Relaxed surfaces of Sn2PdLi (Fm-3m)

Miller indices refer to the conventional cell with roughly a = 6.6 Å. A slab's termination, or an adsorbate's site, needn't be the most stable one. Unless it was free, the lattice is the bulk crystal's, which may come from another functional.

A (210) slab (12 Li, 12 Pd and 24 Sn atoms), relaxed in RPBE with the first 20 atoms held:
48
Lattice="8.3951 0 0 -2.7984 12.5147 0 0 0 23.4764" pbc="T T F"
Sn 0 1.877 10.205
Sn 1.399 5.006 10.205
Sn 2.798 8.135 10.205
Sn 4.198 11.263 10.205
Pd 5.597 1.251 10.972
Li 6.996 4.38 10.972
Pd 0 7.509 10.972
Li 1.399 10.637 10.972
Sn 2.798 0.626 11.738
Sn 4.198 3.754 11.738
Sn 5.597 6.883 11.738
Sn -1.399 10.012 11.738
Li 0 0 12.505
Pd 1.399 3.129 12.505
Li 2.798 6.257 12.505
Pd 4.198 9.386 12.505
Sn 6.996 2.503 13.271
Sn 0 5.632 13.271
Sn 1.399 8.76 13.271
Sn 2.798 11.889 13.271
Sn 3.895 7.46 7.35
Sn 2.703 4.651 7.392
Li 5.35 9.957 7.906
Li 1.795 1.91 7.954
Li 0.969 7.071 8.035
Li 6.753 0.73 8.142
Pd -0.428 4.015 8.488
Pd 2.42 10.109 8.468
Sn 5.295 3.179 8.629
Sn 6.644 6.496 8.633
Sn 3.951 0.081 8.695
Sn -0.313 9.567 8.717
Pd 4.143 5.656 9.719
Pd -1.529 11.977 9.652
Pd 5.727 4.918 13.824
Pd 0.055 11.239 13.757
Sn 1.701 1.201 14.847
Sn 3.045 4.299 14.782
Sn 4.51 7.328 14.759
Sn 5.949 10.399 14.843
Pd 7.424 0.365 14.989
Pd 1.778 6.785 15.008
Li 0.243 3.65 15.334
Li 3.228 9.824 15.442
Li 5.201 2.47 15.522
Li -1.153 6.938 15.57
Sn 0.303 9.435 16.127
Sn 1.495 12.243 16.084

A (210) slab with C added as an adsorbate (1 C, 12 Li, 12 Pd and 24 Sn atoms), relaxed in RPBE with the first 26 atoms held:
49
Lattice="8.3951 0 0 -2.7984 12.5147 0 0 0 23.4764" pbc="T T F"
Sn 2.703 4.651 6.142
Sn 3.895 7.46 6.1
Li 1.795 1.91 6.704
Li 5.35 9.957 6.656
Li 0.969 7.071 6.785
Li 6.753 0.73 6.892
Pd -0.428 4.015 7.238
Pd 2.42 10.109 7.218
Sn 3.951 0.081 7.445
Sn 5.295 3.179 7.379
Sn 6.644 6.496 7.383
Sn -0.313 9.567 7.467
Pd -1.529 11.977 8.402
Pd 4.143 5.656 8.469
Sn 0 1.877 8.955
Sn 1.399 5.006 8.955
Sn 2.798 8.135 8.955
Sn 4.198 11.263 8.955
Pd 5.597 1.251 9.722
Li 6.996 4.38 9.722
Pd 0 7.509 9.722
Li 1.399 10.637 9.722
Sn 2.798 0.626 10.488
Sn 4.198 3.754 10.488
Sn 5.597 6.883 10.488
Sn -1.399 10.012 10.488
Pd 4.22 9.474 11.149
Pd 1.552 3.241 11.174
Li 2.777 6.176 11.198
Li -2.747 12.334 11.347
Sn 7.269 2.49 11.925
Sn -0.038 5.641 11.904
Sn 1.539 8.819 11.947
Sn 2.7 12.007 11.926
Pd 5.777 4.827 12.498
Pd 0.059 11.167 12.513
Sn 4.391 7.503 13.407
Sn 1.839 1.322 13.476
Sn 3.203 4.347 13.601
Pd 1.693 6.707 13.648
Sn -2.311 10.344 13.726
Pd 7.68 0.471 13.814
C 5.691 0.028 14.046
Li 5.222 2.138 13.963
Li 0.373 3.822 14.074
Li -1.311 6.851 14.239
Li 3.321 10.424 14.294
Sn 0.385 9.145 14.784
Sn 1.065 12.157 15.186

A (210) slab with C added as an adsorbate (1 C, 12 Li, 12 Pd and 24 Sn atoms), relaxed in RPBE with the first 26 atoms held:
49
Lattice="8.3951 0 0 -2.7984 12.5147 0 0 0 23.4764" pbc="T T F"
Sn 2.703 4.651 6.142
Sn 3.895 7.46 6.1
Li 1.795 1.91 6.704
Li 5.35 9.957 6.656
Li 0.969 7.071 6.785
Li 6.753 0.73 6.892
Pd -0.428 4.015 7.238
Pd 2.42 10.109 7.218
Sn 3.951 0.081 7.445
Sn 5.295 3.179 7.379
Sn 6.644 6.496 7.383
Sn -0.313 9.567 7.467
Pd -1.529 11.977 8.402
Pd 4.143 5.656 8.469
Sn 0 1.877 8.955
Sn 1.399 5.006 8.955
Sn 2.798 8.135 8.955
Sn 4.198 11.263 8.955
Pd 5.597 1.251 9.722
Li 6.996 4.38 9.722
Pd 0 7.509 9.722
Li 1.399 10.637 9.722
Sn 2.798 0.626 10.488
Sn 4.198 3.754 10.488
Sn 5.597 6.883 10.488
Sn -1.399 10.012 10.488
Pd 1.447 2.977 11.178
Pd 4.202 9.283 11.179
Li -2.678 12.448 11.304
Li 2.92 6.368 11.63
Sn 0.089 5.494 11.775
Sn 2.868 11.866 11.837
Sn 1.405 8.872 11.923
Sn 7.071 2.427 11.994
Pd 5.829 4.961 12.516
Pd 0.135 11.313 12.489
Sn 3.128 4.144 13.506
C 1.451 5.641 13.543
Sn 1.687 1.191 13.628
Sn 4.943 7.489 13.606
Pd 7.371 0.205 13.739
Sn -2.178 10.436 13.767
Li 0.329 3.772 14.038
Pd 2.199 7.524 14.059
Li 3.462 10.019 14.078
Li 5.409 2.626 14.345
Li -0.359 6.719 14.317
Sn 1.681 12.427 14.706
Sn 0.614 9.637 14.984

A (210) slab with CH3 added as an adsorbate (1 C, 3 H, 12 Li, 12 Pd and 24 Sn atoms), relaxed in RPBE with the first 26 atoms held:
52
Lattice="8.3951 0 0 -2.7984 12.5147 0 0 0 23.4764" pbc="T T F"
Sn 2.703 4.651 6.142
Sn 3.895 7.46 6.1
Li 1.795 1.91 6.704
Li 5.35 9.957 6.656
Li 0.969 7.071 6.785
Li 6.753 0.73 6.892
Pd -0.428 4.015 7.238
Pd 2.42 10.109 7.218
Sn 3.951 0.081 7.445
Sn 5.295 3.179 7.379
Sn 6.644 6.496 7.383
Sn -0.313 9.567 7.467
Pd -1.529 11.977 8.402
Pd 4.143 5.656 8.469
Sn 0 1.877 8.955
Sn 1.399 5.006 8.955
Sn 2.798 8.135 8.955
Sn 4.198 11.263 8.955
Pd 5.597 1.251 9.722
Li 6.996 4.38 9.722
Pd 0 7.509 9.722
Li 1.399 10.637 9.722
Sn 2.798 0.626 10.488
Sn 4.198 3.754 10.488
Sn 5.597 6.883 10.488
Sn -1.399 10.012 10.488
Pd 1.518 3.11 11.195
Li 2.82 6.236 11.199
Pd 4.201 9.393 11.172
Li -2.712 12.428 11.275
Sn 1.437 8.8 11.856
Sn 2.819 11.906 11.886
Sn 7.095 2.439 11.996
Sn 0.051 5.577 12.03
Pd 5.754 4.903 12.444
Pd 0.088 11.233 12.462
Sn 3.099 4.314 13.505
Sn 4.603 7.318 13.49
Sn 1.681 1.193 13.584
Pd 7.424 0.234 13.701
Pd 1.842 6.887 13.666
Sn 6.066 10.358 13.687
Li 3.279 9.863 14.034
Li 0.292 3.707 14.491
Li 5.942 3.356 14.723
Li -1.21 5.997 14.72
Sn 1.554 12.292 14.723
Sn 0.393 9.323 14.767
C 7.356 4.284 16.143
H -0.115 3.853 16.585
H 6.565 3.705 16.669
H -1.103 5.265 16.664

A (210) slab (12 Li, 12 Pd and 24 Sn atoms), relaxed in RPBE with the first 26 atoms held:
48
Lattice="8.3951 0 0 -2.7984 12.5147 0 0 0 23.4764" pbc="T T F"
Sn 2.703 4.651 6.142
Sn 3.895 7.46 6.1
Li 1.795 1.91 6.704
Li 5.35 9.957 6.656
Li 0.969 7.071 6.785
Li 6.753 0.73 6.892
Pd -0.428 4.015 7.238
Pd 2.42 10.109 7.218
Sn 3.951 0.081 7.445
Sn 5.295 3.179 7.379
Sn 6.644 6.496 7.383
Sn -0.313 9.567 7.467
Pd -1.529 11.977 8.402
Pd 4.143 5.656 8.469
Sn 0 1.877 8.955
Sn 1.399 5.006 8.955
Sn 2.798 8.135 8.955
Sn 4.198 11.263 8.955
Pd 5.597 1.251 9.722
Li 6.996 4.38 9.722
Pd 0 7.509 9.722
Li 1.399 10.637 9.722
Sn 2.798 0.626 10.488
Sn 4.198 3.754 10.488
Sn 5.597 6.883 10.488
Sn -1.399 10.012 10.488
Pd 1.52 3.146 11.222
Li 2.812 6.243 11.178
Pd 4.189 9.403 11.168
Li -2.694 12.38 11.292
Sn 7.153 2.409 11.912
Sn 1.428 8.808 11.863
Sn 2.821 11.916 11.888
Sn 0.047 5.596 11.959
Pd 5.817 4.826 12.518
Pd 0.088 11.239 12.478
Sn 4.558 7.31 13.445
Sn 3.098 4.349 13.509
Sn 1.707 1.169 13.608
Pd 7.422 0.262 13.695
Pd 1.81 6.872 13.659
Sn 6.072 10.347 13.681
Li 0.295 3.653 14.037
Li 3.307 9.875 14.001
Li 5.266 2.445 14.12
Li -1.105 6.932 14.257
Sn 0.454 9.379 14.816
Sn 1.577 12.227 14.771
